Relaxed point defects in Sr3Nb6Cl2F18 (P-3m1)

Each is one defect in a periodic cell, named by the atoms that it adds and removes. Nearby atoms may have rearranged, and its site needn't be the most stable one. Unless it was free, the lattice is the bulk crystal's, which may come from another functional.

One Nb vacancy (Cl6F54Nb17Sr9, net moment 1 μB), relaxed in r2SCAN:
86
Lattice="8.5791 0 -7.4442 -4.2895 7.4297 -7.4442 8.5791 14.8594 -7.4442" pbc="T T T"
F 10.481 16.785 -18.876
F 11.44 19.69 -18.748
Nb 8.634 13.304 -17.267
Nb 10.038 15.51 -17.316
F 8.552 16.721 -16.467
Cl 8.711 19.918 -16.5
F 6.891 14.187 -16.417
F 5.822 21.457 -16.175
F 14.41 16.55 -16.114
F 11.083 16.531 -15.897
F 8.152 11.962 -15.817
F 9.637 14.247 -15.693
Sr 12.923 14.743 -15.118
Sr 4.639 15.046 -15.078
Sr 6.539 18.711 -15.034
Sr 6.239 10.996 -14.685
F 14.417 13.203 -13.736
F 5.825 13.31 -13.668
F 11.35 13.264 -13.724
F 8.625 18.058 -13.747
F 4.287 20.569 -13.654
F 5.756 8.43 -13.599
F 4.037 10.701 -13.575
F 7.161 15.706 -13.65
F 8.603 13.101 -13.477
F 10.125 15.725 -13.534
Cl 4.557 17.348 -13.363
Cl 8.656 9.959 -13.302
Nb 5.638 6.68 -12.364
Nb 2.9 6.62 -12.35
Nb 4.209 9.012 -12.278
Nb 7.241 14.113 -12.268
Nb 9.982 14.078 -12.259
Nb 8.628 16.463 -12.308
F 1.064 14.176 -11.695
F 10.161 7.387 -11.481
F 11.724 9.911 -11.522
F 5.757 4.905 -11.309
F 7.206 7.469 -11.257
F 1.356 7.378 -11.201
F 5.722 9.94 -11.206
F 5.688 14.939 -11.165
F 7.197 17.471 -11.193
F 2.733 9.901 -11.147
F 7.115 12.394 -11.128
F 10.056 12.365 -11.078
F 11.527 14.856 -11.122
Nb 11.565 8.297 -10.32
Nb 4.296 5.8 -10.145
Nb 2.905 8.149 -10.059
Nb 5.649 8.186 -10.083
Nb 7.247 15.744 -10.053
Nb 8.573 13.352 -10.007
F 3.152 14.606 -10.03
Nb 9.977 15.693 -10.038
F 1.618 12.173 -9.94
Cl 4.543 12.137 -9.004
F 10.204 9.236 -8.939
F 8.631 1.838 -8.757
F 4.245 4.136 -8.816
Cl 8.435 5.011 -8.804
F 2.838 6.486 -8.779
F 5.755 6.502 -8.815
F 7.159 8.968 -8.778
F 1.525 9.018 -8.685
F 4.282 9.037 -8.747
F 7.047 14.11 -8.746
F -1.511 9.056 -8.614
F 8.582 11.727 -8.635
Sr 2.155 11.196 -7.591
Sr 2.227 3.837 -7.378
Sr 6.178 3.761 -7.359
Sr 0.051 7.516 -7.4
Sr 6.558 10.992 -7.373
F 4.297 5.478 -6.389
F 5.983 8.307 -6.418
F -1.504 5.921 -6.3
F 2.884 8.248 -6.311
F 4.316 10.458 -6.307
F 7.019 0.868 -6.151
F 1.613 5.945 -6.209
Cl 4.245 2.288 -5.881
Nb 4.562 8.782 -5.159
Nb 3.226 6.578 -5.091
F 3.445 4.861 -3.926
F 1.494 2.576 -3.73
